Relaxed crystal structures

LuCu2O4 (I41/a), relaxed in r2SCAN+U+rVV10:
{"group": "I4_1/a", "origin": 2, "cell": {"a": 5.552, "c": 9.478}, "sites": [["Lu", "4a", 0, 0.25, 0.125], ["Cu", "8d", 0, 0, 0.5], ["O", "16f", 0.1476, 0.0471, 0.3217]]}

NaCu2O4 (I41/a), relaxed in r2SCAN+U+rVV10:
{"group": "I4_1/a", "origin": 2, "cell": {"a": 5.756, "c": 9.227}, "sites": [["Na", "4a", 0, 0.25, 0.125], ["Cu", "8d", 0, 0, 0.5], ["O", "16f", 0.1384, 0.0185, 0.3238]]}
